Relaxed structures: Cu10Sn3 with Pt on 10 of 20 Cu sites and Pb on 2 of 6 Sn sites

The cell and atoms relaxed within their starting symmetry. The learned potential PET-MAD chose the sites of any additives.

The crystal (Cu10Pb2Pt10Sn4), relaxed in r2SCAN:
26
Lattice="7.5223 -0.0087 0.1002 -3.7686 6.4666 -0.1471 0.1053 -0.1178 8.4087" pbc="T T T"
Cu -0.021 4.315 0.218
Cu 4.963 0.171 0.584
Pt 1.29 2.127 0.731
Pt 4.954 4.337 0.687
Sn 2.455 4.452 1.804
Sn -1.332 6.321 1.848
Sn -1.074 2.097 1.928
Pt 3.789 2.142 2.015
Pt 5.095 -0.024 3.299
Cu 1.438 2.028 3.419
Cu 4.991 4.119 3.382
Cu 0.065 4.182 3.473
Cu -3.688 6.371 3.709
Pt -1.254 6.177 4.536
Cu 3.831 2.03 4.551
Pt -1.038 2.171 4.648
Pt 2.453 4.265 4.601
Cu 0.073 4.21 6.028
Sn 5.184 0.094 6.134
Pb 1.418 1.841 6.21
Pb 4.85 4.251 6.19
Pt -1.092 2.024 7.538
Pt 2.353 4.438 7.484
Pt -0.978 6.234 7.452
Cu 3.823 2.15 7.871
Cu 0.098 -0.096 8.395
